Relaxed surfaces of SrY4S5 (I4/mmm)

Miller indices refer to the conventional cell with roughly a = 4.0 Å, c = 28.1 Å. A slab's termination, or an adsorbate's site, needn't be the most stable one. Unless it was free, the lattice is the bulk crystal's, which may come from another functional.

A (001) slab with SSr beyond the crystal's formula (S6Sr2Y4), relaxed in r2SCAN:
12
Lattice="3.9697 0 0 0 3.9697 0 0 0 29.4428" pbc="T T F"
Sr 0 0 7.699
S 1.985 1.985 7.713
S 0 0 10.571
Y 1.985 1.985 10.594
Y 0 0 13.336
S 1.985 1.985 13.344
S 0 0 16.099
Y 1.985 1.985 16.107
Y 0 0 18.848
S 1.985 1.985 18.871
S 0 0 21.73
Sr 1.985 1.985 21.744

A (001) slab with S2Y2 beyond the crystal's formula (S7SrY6), relaxed in r2SCAN:
14
Lattice="3.9697 0 0 0 3.9697 0 0 0 32.2385" pbc="T T F"
S 0 0 7.545
Y 1.985 1.985 7.912
Y 0 0 10.415
S 1.985 1.985 10.532
S 0 0 13.213
Y 1.985 1.985 13.216
Sr 0 0 16.119
S 1.985 1.985 16.119
S 0 0 19.025
Y 1.985 1.985 19.022
S 1.985 1.985 21.707
Y 0 0 21.823
Y 1.985 1.985 24.326
S 0 0 24.693

A (001) slab with S4Y4 beyond the crystal's formula (S9SrY8), relaxed in r2SCAN:
18
Lattice="3.9697 0 0 0 3.9697 0 0 0 37.7254" pbc="T T F"
S 1.985 1.985 7.548
Y 0 0 7.885
Y 1.985 1.985 10.413
S 0 0 10.499
Y 0 0 13.197
S 1.985 1.985 13.228
S 0 0 15.953
Y 1.985 1.985 16.002
Sr 0 0 18.863
S 1.985 1.985 18.863
Y 1.985 1.985 21.723
S 0 0 21.772
Y 0 0 24.528
S 1.985 1.985 24.497
S 0 0 27.226
Y 1.985 1.985 27.313
Y 0 0 29.84
S 1.985 1.985 30.178

A (001) slab with Sr2 beyond the crystal's formula (S10Sr4Y8), relaxed in r2SCAN:
22
Lattice="3.9697 0 0 0 7.9393 0 0 0 29.4428" pbc="T T F"
Sr 0 0.082 7.641
Sr 0 3.877 7.652
S 1.985 5.947 7.743
Y 1.985 1.966 10.645
S 0 3.971 10.574
Y 1.985 5.967 10.571
S 0 7.933 10.558
Y 0 0.018 13.312
Y 0 3.948 13.334
S 1.985 5.954 13.345
S 1.985 1.983 13.353
S 0 0 16.098
Y 1.985 2.007 16.109
S 0 3.972 16.09
Y 1.985 5.936 16.13
Y 0 3.989 18.797
S 1.985 1.983 18.869
S 1.985 5.961 18.885
Y 0 7.927 18.871
S 0 0.007 21.699
Sr 1.985 2.078 21.791
Sr 1.985 5.872 21.802
